Relaxed structures from a DFT study of SiMe2(NMe2)2 adsorbed on amorphous Si2N2O with 1.7 NH2, 3.4 OH and 3.4 NH per nm²

They can include metastable forms and reference structures, such as a clean host or a free molecule. Learned potentials proposed many of the starting structures, and made any amorphous part.

A slab (C6H42N40O18Si36), relaxed in r2SCAN+rVV10 with the first 43 atoms held:
142
Lattice="10.922 0 0 0.0679 10.7905 0 0 0 33" pbc="T T F"
H 0.708 9.594 5
H 10.115 7.177 5.79
N 0.896 10.101 5.853
H 7.609 5.787 5.981
H 4.85 7.588 6.139
H 3.106 3.447 6.18
H 0.412 4.178 6.151
H 6.426 8.573 6.28
H 3.903 5.499 6.486
H 7.761 3.693 6.649
O 9.733 1.228 6.785
H 4.053 0.94 6.923
N 7.094 8.241 6.956
Si 10.594 10.637 6.956
N 2.712 3.195 7.079
Si 4.576 6.609 7.206
Si 7.427 6.565 7.23
Si 10.137 7.73 7.165
N 9.49 9.339 7.226
N 7.232 0.273 7.261
Si 1.631 9.395 7.302
H 3.095 9.39 7.338
N 7.762 3.068 7.436
Si 1.142 3.917 7.402
H 6.286 0.528 7.525
Si 8.35 1.5 7.583
N 0.922 7.84 7.628
Si 3.59 1.934 7.909
Si 7.85 9.495 7.861
N 6.018 6.035 8.082
N 8.939 6.819 8.06
N 0.775 10.541 8.269
N 3.588 7.161 8.469
O 0.424 2.97 8.571
N 1.164 5.246 8.554
Si 1.85 6.815 8.665
O 4.874 2.335 8.835
O 2.588 1.441 9.069
Si 8.107 3.356 9.133
N 8.503 1.684 9.304
N 9.365 4.446 9.44
Si 9.002 6.091 9.548
Si 0.161 4.258 9.594
Si 1.457 0.441 9.606
N 7.649 9.663 9.614
Si 6.163 5.468 9.73
N 6.686 3.829 9.954
Si 3.834 7.179 10.185
Si 7.763 0.541 10.26
Si 5.566 2.567 10.292
O 10.338 6.606 10.289
N 2.103 7.256 10.347
O 2.451 10.038 10.27
N 7.523 6.313 10.387
O 4.798 5.896 10.501
N 0.429 1.042 10.88
N 6.269 1.116 10.988
O 4.388 8.385 11.129
Si 1.805 8.782 11.061
N 0.134 9.108 11.059
O 4.586 3.365 11.29
N 0.422 4.021 11.321
Si 7.956 9.215 11.327
Si 10.425 7.643 11.546
N 8.797 10.733 11.539
Si 10.465 10.612 11.672
Si 0.828 2.417 11.863
Si 8.006 6.423 12.029
N 8.828 7.921 11.97
N 2.446 2.226 12.327
N 6.64 9.338 12.436
Si 5.93 0.183 12.477
Si 3.675 3.372 12.596
Si 10.742 5.075 12.708
N 8.984 5.157 12.744
N 0.36 6.746 12.703
N 2.305 8.681 12.714
Si 3.983 8.975 12.65
N 4.313 10.68 12.773
O 3.181 4.823 13.102
O 10.893 2.143 13.255
N 6.88 6.462 13.292
O 10.731 10.458 13.297
Si 3.242 1.129 13.419
O 6.589 1.006 13.744
Si 6.44 8.102 13.726
O 6.75 3.729 13.782
Si 1.372 7.676 13.772
N 4.361 2.425 13.88
N 4.757 8.167 13.922
Si 7.692 5.047 13.957
N 0.611 4.565 14.146
Si 0.327 0.87 14.217
H 4.231 7.384 14.303
Si 6.013 2.398 14.371
N 2.007 0.687 14.521
H 0.324 3.686 14.544
Si 2.245 5.008 14.458
H 10.765 9.069 14.552
N 2.345 6.676 14.782
O 0.514 8.475 14.915
O 7.297 8.546 15.032
H 2.283 10.769 15.215
H 3.358 3.386 15.437
H 9.524 0.871 15.602
O 10.482 0.958 15.642
N 8.143 5.144 15.59
O 2.829 4.153 15.713
H 5.087 10.372 15.71
H 8.872 5.8 15.833
H 2.146 6.895 15.753
H 6.92 8.345 15.93
N 6.334 2.412 16.048
H 8.258 4.27 16.086
H 3.695 9.566 16.41
H 7.706 10.454 16.38
H 4.425 7.455 16.509
H 6.15 1.603 16.627
H 6.097 3.255 16.553
H 5.691 6.225 16.566
C 4.516 10.253 16.634
H 4.015 0.427 16.915
C 5.194 7.014 17.142
H 8.381 0.921 17.395
C 8.031 10.699 17.394
N 6.171 8.029 17.54
H 8.845 10.007 17.658
H 7.7 6.63 17.873
H 4.707 6.543 18.008
Si 5.567 9.607 18.03
N 6.92 10.631 18.332
C 7.194 7.441 18.403
H 7.935 8.192 18.679
H 6.765 7.022 19.326
H 3.653 8.861 19.368
H 7.628 1.299 19.626
C 4.527 9.484 19.576
C 7.251 0.27 19.659
H 4.157 10.458 19.902
H 8.124 10.433 20.072
H 6.411 0.242 20.35
H 5.065 9.03 20.41

A slab (C6H42N40O18Si36), relaxed in r2SCAN+rVV10 with the first 43 atoms held:
142
Lattice="10.922 0 0 0.0679 10.7905 0 0 0 33" pbc="T T F"
H 0.708 9.594 5
H 10.115 7.177 5.79
N 0.896 10.101 5.853
H 7.609 5.787 5.981
H 4.85 7.588 6.139
H 3.106 3.447 6.18
H 0.412 4.178 6.151
H 6.426 8.573 6.28
H 3.903 5.499 6.486
H 7.761 3.693 6.649
O 9.733 1.228 6.785
H 4.053 0.94 6.923
N 7.094 8.241 6.956
Si 10.594 10.637 6.956
N 2.712 3.195 7.079
Si 4.576 6.609 7.206
Si 7.427 6.565 7.23
Si 10.137 7.73 7.165
N 9.49 9.339 7.226
N 7.232 0.273 7.261
Si 1.631 9.395 7.302
H 3.095 9.39 7.338
N 7.762 3.068 7.436
Si 1.142 3.917 7.402
H 6.286 0.528 7.525
Si 8.35 1.5 7.583
N 0.922 7.84 7.628
Si 3.59 1.934 7.909
Si 7.85 9.495 7.861
N 6.018 6.035 8.082
N 8.939 6.819 8.06
N 0.775 10.541 8.269
N 3.588 7.161 8.469
O 0.424 2.97 8.571
N 1.164 5.246 8.554
Si 1.85 6.815 8.665
O 4.874 2.335 8.835
O 2.588 1.441 9.069
Si 8.107 3.356 9.133
N 8.503 1.684 9.304
N 9.365 4.446 9.44
Si 9.002 6.091 9.548
Si 0.161 4.258 9.594
Si 1.459 0.44 9.607
N 7.65 9.656 9.614
Si 6.161 5.466 9.728
N 6.686 3.828 9.955
Si 3.835 7.178 10.188
Si 7.763 0.535 10.253
Si 5.566 2.565 10.292
O 10.338 6.61 10.284
N 2.104 7.259 10.346
O 2.452 10.037 10.27
N 7.521 6.311 10.387
O 4.795 5.891 10.498
N 0.433 1.041 10.886
N 6.265 1.106 10.968
O 4.395 8.376 11.139
Si 1.808 8.783 11.069
N 0.136 9.109 11.076
O 4.602 3.361 11.31
N 0.427 4.014 11.319
Si 7.958 9.211 11.328
Si 10.427 7.638 11.548
N 8.797 10.73 11.534
Si 10.464 10.615 11.676
Si 0.839 2.414 11.868
Si 8.002 6.414 12.028
N 8.828 7.914 11.973
N 2.456 2.227 12.332
N 6.64 9.339 12.438
Si 5.931 0.188 12.462
Si 3.679 3.377 12.611
N 8.987 5.147 12.731
Si 10.752 5.071 12.697
N 0.372 6.733 12.687
N 2.313 8.682 12.718
Si 3.989 8.978 12.658
N 4.318 10.687 12.767
O 3.171 4.821 13.115
O 10.914 2.151 13.27
N 6.888 6.45 13.304
O 10.715 10.481 13.306
Si 3.248 1.128 13.423
O 6.612 1.039 13.692
Si 6.447 8.095 13.722
Si 1.378 7.663 13.771
N 4.362 2.429 13.898
O 6.739 3.766 13.945
N 4.772 8.202 13.948
Si 7.743 5.049 13.981
Si 0.335 0.877 14.234
N 0.592 4.583 14.157
Si 6.011 2.376 14.404
H 4.237 7.449 14.379
H 10.787 9.119 14.412
N 2.018 0.666 14.523
H 0.336 3.68 14.524
Si 2.234 5.029 14.474
N 2.339 6.687 14.795
O 0.453 8.479 14.843
O 7.309 8.509 15.053
H 2.283 10.717 15.188
H 3.336 3.365 15.391
H 7.866 7.807 15.407
N 8.423 5.248 15.525
H 9.422 5.416 15.549
H 9.55 0.883 15.658
O 10.508 0.963 15.667
O 2.792 4.111 15.7
H 2.233 6.983 15.783
N 6.296 2.192 16.077
H 5.055 5.365 16.126
H 8.152 4.623 16.269
H 5.509 7.053 16.421
H 6.181 1.269 16.472
H 4.281 9.057 16.522
H 5.951 2.89 16.719
C 5.376 6.082 16.898
H 0.314 6.166 17.194
H 0.171 8.564 17.243
H 6.362 5.767 17.267
C 4.327 9.064 17.615
H 1.805 5.348 17.678
N 1.896 7.45 17.687
H 1.556 9.533 17.725
C 1.164 6.206 17.887
C 1.025 8.6 17.922
H 5.382 9.106 17.897
N 4.432 6.161 17.988
H 3.854 9.982 17.972
H 3.943 4.108 18.058
Si 3.513 7.56 18.364
C 4.319 4.911 18.707
H 0.759 6.108 18.907
H 0.649 8.63 18.957
H 5.295 4.599 19.108
H 3.633 5.003 19.55
C 3.386 7.737 20.223
H 2.865 8.664 20.48
H 2.827 6.92 20.686
H 4.373 7.771 20.69

A slab (C6H42N40O18Si36), relaxed in r2SCAN+rVV10 with the first 43 atoms held:
142
Lattice="10.922 0 0 0.0679 10.7905 0 0 0 33" pbc="T T F"
H 0.708 9.594 5
H 10.115 7.177 5.79
N 0.896 10.101 5.853
H 7.609 5.787 5.981
H 4.85 7.588 6.139
H 3.106 3.447 6.18
H 0.412 4.178 6.151
H 6.426 8.573 6.28
H 3.903 5.499 6.486
H 7.761 3.693 6.649
O 9.733 1.228 6.785
H 4.053 0.94 6.923
N 7.094 8.241 6.956
Si 10.594 10.637 6.956
N 2.712 3.195 7.079
Si 4.576 6.609 7.206
Si 7.427 6.565 7.23
Si 10.137 7.73 7.165
N 9.49 9.339 7.226
N 7.232 0.273 7.261
Si 1.631 9.395 7.302
H 3.095 9.39 7.338
N 7.762 3.068 7.436
Si 1.142 3.917 7.402
H 6.286 0.528 7.525
Si 8.35 1.5 7.583
N 0.922 7.84 7.628
Si 3.59 1.934 7.909
Si 7.85 9.495 7.861
N 6.018 6.035 8.082
N 8.939 6.819 8.06
N 0.775 10.541 8.269
N 3.588 7.161 8.469
O 0.424 2.97 8.571
N 1.164 5.246 8.554
Si 1.85 6.815 8.665
O 4.874 2.335 8.835
O 2.588 1.441 9.069
Si 8.107 3.356 9.133
N 8.503 1.684 9.304
N 9.365 4.446 9.44
Si 9.002 6.091 9.548
Si 0.161 4.258 9.594
Si 1.459 0.439 9.607
N 7.653 9.658 9.609
Si 6.165 5.468 9.732
N 6.686 3.829 9.955
Si 3.834 7.174 10.186
Si 7.765 0.536 10.252
Si 5.568 2.564 10.289
O 10.341 6.602 10.288
N 2.104 7.254 10.347
O 2.455 10.038 10.27
N 7.523 6.313 10.396
O 4.797 5.89 10.501
N 0.432 1.04 10.882
N 6.264 1.105 10.966
O 4.388 8.377 11.132
Si 1.812 8.781 11.064
N 0.141 9.106 11.059
O 4.594 3.354 11.301
N 0.425 4.015 11.322
Si 7.96 9.211 11.318
Si 10.431 7.64 11.544
N 8.8 10.73 11.53
Si 10.467 10.608 11.669
Si 0.832 2.412 11.867
Si 8.009 6.427 12.041
N 8.835 7.922 11.967
N 2.449 2.218 12.334
N 6.636 9.335 12.413
Si 5.932 0.179 12.455
Si 3.677 3.364 12.603
Si 10.744 5.073 12.704
N 8.987 5.153 12.738
N 0.366 6.742 12.703
N 2.313 8.677 12.718
Si 3.992 8.969 12.654
N 4.32 10.675 12.777
O 3.178 4.812 13.108
O 10.901 2.137 13.264
N 6.915 6.481 13.336
O 10.731 10.452 13.294
Si 3.243 1.119 13.424
O 6.613 1.027 13.688
Si 6.462 8.131 13.738
O 6.72 3.757 13.81
Si 1.378 7.67 13.775
N 4.359 2.417 13.893
N 4.772 8.167 13.931
Si 7.718 5.04 13.971
N 0.604 4.567 14.147
Si 0.327 0.859 14.221
H 4.261 7.356 14.273
Si 6.019 2.388 14.353
N 2.01 0.664 14.525
H 0.318 3.683 14.539
Si 2.24 5.001 14.463
H 10.767 9.061 14.54
N 2.354 6.669 14.778
O 0.515 8.473 14.913
O 7.328 8.671 14.991
H 2.269 10.708 15.184
H 3.346 3.371 15.43
H 9.514 0.86 15.587
O 10.473 0.936 15.643
N 8.262 5.042 15.577
O 2.806 4.128 15.713
H 9.119 5.536 15.784
H 2.231 6.915 15.754
H 7.052 8.561 15.94
N 6.367 2.285 16.027
H 8.222 4.157 16.065
H 4.225 8.98 16.176
H 4.817 6.681 16.264
H 6.28 1.377 16.459
H 6 2.999 16.642
H 4.091 10.575 16.931
H 6.127 5.783 17.008
H 2.718 9.456 16.987
C 3.816 9.511 17.038
H 9.038 8.177 17.125
C 5.223 6.36 17.225
H 7.969 10.414 17.293
H 8.11 6.757 17.607
H 4.483 5.695 17.677
N 7.046 8.57 17.699
C 8.289 7.808 17.834
C 7.268 9.976 18.013
H 6.324 10.521 17.963
Si 5.579 7.815 18.327
N 4.299 8.96 18.288
H 8.708 7.887 18.848
H 7.692 10.122 19.018
C 3.824 9.703 19.435
H 4.168 10.749 19.418
H 2.728 9.724 19.453
H 6.6 6.462 20.104
C 5.854 7.26 20.089
H 4.167 9.25 20.364
H 4.941 6.862 20.537
H 6.225 8.062 20.731

A slab (C6H42N40O18Si36), relaxed in r2SCAN+rVV10 with the first 43 atoms held:
142
Lattice="10.922 0 0 0.0679 10.7905 0 0 0 33" pbc="T T F"
H 0.708 9.594 5
H 10.115 7.177 5.79
N 0.896 10.101 5.853
H 7.609 5.787 5.981
H 4.85 7.588 6.139
H 3.106 3.447 6.18
H 0.412 4.178 6.151
H 6.426 8.573 6.28
H 3.903 5.499 6.486
H 7.761 3.693 6.649
O 9.733 1.228 6.785
H 4.053 0.94 6.923
N 7.094 8.241 6.956
Si 10.594 10.637 6.956
N 2.712 3.195 7.079
Si 4.576 6.609 7.206
Si 7.427 6.565 7.23
Si 10.137 7.73 7.165
N 9.49 9.339 7.226
N 7.232 0.273 7.261
Si 1.631 9.395 7.302
H 3.095 9.39 7.338
N 7.762 3.068 7.436
Si 1.142 3.917 7.402
H 6.286 0.528 7.525
Si 8.35 1.5 7.583
N 0.922 7.84 7.628
Si 3.59 1.934 7.909
Si 7.85 9.495 7.861
N 6.018 6.035 8.082
N 8.939 6.819 8.06
N 0.775 10.541 8.269
N 3.588 7.161 8.469
O 0.424 2.97 8.571
N 1.164 5.246 8.554
Si 1.85 6.815 8.665
O 4.874 2.335 8.835
O 2.588 1.441 9.069
Si 8.107 3.356 9.133
N 8.503 1.684 9.304
N 9.365 4.446 9.44
Si 9.002 6.091 9.548
Si 0.161 4.258 9.594
Si 1.459 0.44 9.607
N 7.651 9.656 9.614
Si 6.162 5.466 9.729
N 6.686 3.828 9.955
Si 3.835 7.178 10.187
Si 7.763 0.536 10.253
Si 5.566 2.565 10.292
O 10.338 6.61 10.284
N 2.104 7.259 10.346
O 2.452 10.037 10.27
N 7.521 6.311 10.388
O 4.795 5.891 10.499
N 0.433 1.042 10.886
N 6.265 1.107 10.968
O 4.395 8.377 11.137
Si 1.808 8.783 11.068
N 0.136 9.109 11.074
O 4.602 3.361 11.309
N 0.427 4.014 11.319
Si 7.959 9.211 11.328
Si 10.427 7.639 11.548
N 8.797 10.73 11.533
Si 10.464 10.615 11.675
Si 0.839 2.415 11.868
Si 8.003 6.414 12.029
N 8.828 7.914 11.973
N 2.456 2.228 12.332
N 6.64 9.339 12.437
Si 5.932 0.188 12.462
Si 3.68 3.378 12.61
N 8.988 5.147 12.733
Si 10.753 5.071 12.698
N 0.372 6.734 12.688
N 2.313 8.682 12.717
Si 3.989 8.979 12.656
N 4.318 10.687 12.766
O 3.174 4.822 13.115
O 10.914 2.151 13.27
N 6.889 6.451 13.304
O 10.716 10.481 13.305
Si 3.249 1.129 13.422
O 6.612 1.039 13.692
Si 6.447 8.095 13.721
Si 1.378 7.664 13.771
N 4.363 2.429 13.897
O 6.74 3.766 13.943
N 4.772 8.2 13.944
Si 7.743 5.049 13.981
Si 0.336 0.876 14.234
N 0.596 4.582 14.156
Si 6.011 2.376 14.403
H 4.237 7.447 14.375
H 10.785 9.116 14.416
N 2.018 0.666 14.522
H 0.34 3.679 14.524
Si 2.237 5.03 14.475
N 2.34 6.689 14.795
O 0.455 8.479 14.845
O 7.308 8.514 15.05
H 2.284 10.716 15.187
H 3.339 3.366 15.391
H 7.854 7.809 15.416
N 8.416 5.246 15.529
H 9.413 5.423 15.559
H 9.551 0.88 15.658
O 10.51 0.961 15.666
O 2.799 4.115 15.7
H 2.223 6.98 15.783
N 6.297 2.194 16.076
H 5.072 5.39 16.131
H 8.146 4.612 16.267
H 5.495 7.09 16.407
H 6.178 1.272 16.472
H 4.235 9.058 16.471
H 5.951 2.893 16.717
C 5.38 6.123 16.894
H 0.322 6.107 17.214
H 6.372 5.829 17.265
H 0.113 8.492 17.252
C 4.271 9.093 17.564
H 1.834 5.33 17.694
N 1.873 7.434 17.69
H 1.475 9.507 17.701
C 1.174 6.172 17.902
C 0.974 8.562 17.92
H 5.322 9.174 17.854
H 3.767 10.004 17.895
N 4.434 6.198 17.983
H 3.973 4.139 18.072
Si 3.494 7.587 18.346
C 4.338 4.953 18.715
H 0.778 6.071 18.925
H 0.61 8.597 18.959
H 5.319 4.658 19.118
H 3.65 5.043 19.556
C 3.387 7.795 20.204
H 2.852 8.716 20.452
H 2.85 6.975 20.687
H 4.379 7.855 20.656
